Relaxed point defects in Zr3N (R-3c)

Each is one defect in a periodic cell, named by the atoms that it adds and removes. Nearby atoms may have rearranged, and its site needn't be the most stable one. Unless it was free, the lattice is the bulk crystal's, which may come from another functional.

Si in place of one Zr atom (N12SiZr35), relaxed in r2SCAN:
48
Lattice="2.836 8.1868 -5.2393 8.5079 1.6374 5.2393 8.5079 -1.6374 -5.2393" pbc="T T T"
N 11.334 6.542 -10.46
Zr 10.509 1.651 -6.559
Zr 10.318 4.841 -6.597
Zr 7.65 6.548 -6.548
Si 13.379 6.914 -6.293
N 11.368 3.339 -5.285
N 8.486 8.178 -5.232
Zr 12.357 1.785 -3.959
Zr 6.601 4.843 -3.987
Zr 12.225 5.025 -4.001
Zr 9.413 -0.076 -3.883
Zr 6.696 1.672 -3.913
Zr 9.526 3.171 -3.947
Zr 15.194 3.169 -3.933
Zr 3.833 6.601 -3.919
Zr 9.448 6.626 -3.904
Zr 15.122 6.604 -3.942
Zr 6.598 8.086 -3.869
Zr 12.297 8.149 -3.912
Zr 17.974 8.115 -3.944
N 5.686 6.347 -2.736
N 2.833 1.635 -2.604
N 8.535 1.592 -2.604
N 14.172 1.635 -2.618
N 16.985 6.541 -2.64
N 11.322 6.57 -2.622
Zr 13.151 0.056 -1.362
Zr 7.578 -0.011 -1.254
Zr 1.851 0.079 -1.279
Zr 4.688 1.544 -1.304
Zr 16.024 1.549 -1.31
Zr 10.363 1.595 -1.327
Zr 7.677 3.245 -1.302
Zr 13.331 3.271 -1.327
Zr 4.717 4.983 -1.319
Zr 10.335 4.99 -1.33
Zr 16.02 4.968 -1.328
Zr 7.43 6.504 -1.289
Zr 13.19 6.466 -1.322
Zr 10.477 8.188 -1.294
N 11.35 0.082 0.027
N 8.498 4.917 -0.031
N 14.179 4.879 -0.015
Zr 6.504 1.627 1.306
Zr 12.201 1.648 1.331
Zr 9.506 3.355 1.314
Zr 12.346 4.809 1.293
Zr 9.348 6.544 1.291

Si in place of one N atom (N11SiZr36), relaxed in r2SCAN:
48
Lattice="2.836 8.1868 -5.2393 8.5079 1.6374 5.2393 8.5079 -1.6374 -5.2393" pbc="T T T"
Zr 9.282 6.591 -9.004
N 8.495 4.897 -7.84
Zr 10.528 1.62 -6.551
Zr 10.358 4.825 -6.528
Zr 7.644 6.549 -6.509
Zr 13.331 6.543 -6.517
N 5.672 3.275 -5.239
N 11.358 3.29 -5.244
N 8.533 8.169 -5.23
Zr 6.717 1.711 -3.962
Zr 15.144 3.238 -3.972
Zr 9.485 6.58 -3.961
Zr 12.315 8.112 -3.952
Zr 12.334 1.74 -3.928
Zr 3.861 3.174 -3.921
Zr 9.51 3.209 -3.943
Zr 6.536 4.884 -3.93
Zr 12.206 4.92 -3.919
Zr 15.137 6.655 -3.925
Zr 6.672 8.068 -3.918
Zr 9.604 0.117 -3.757
Zr 3.821 6.37 -3.75
N 8.506 1.645 -2.601
N 14.163 1.648 -2.645
N 5.689 6.539 -2.595
N 11.346 6.542 -2.638
Zr 16.031 1.817 -1.489
Zr 10.248 8.07 -1.482
Zr 7.537 0.074 -1.287
Zr 13.18 0.119 -1.321
Zr 4.715 1.532 -1.314
Zr 10.367 1.607 -1.278
Zr 7.645 3.267 -1.32
Zr 13.316 3.303 -1.309
Zr 4.707 4.948 -1.267
Zr 10.341 4.978 -1.297
Zr 15.991 5.013 -1.318
Zr 7.518 6.447 -1.311
Zr 13.135 6.476 -1.277
Si 0 0 0
N 11.319 0.018 -0.009
N 8.494 4.897 0.004
Zr 6.521 1.644 1.278
Zr 12.208 1.638 1.27
Zr 9.493 3.362 1.289
Zr 9.324 6.567 1.312
N 11.357 3.289 2.601
Zr 10.57 1.596 3.765
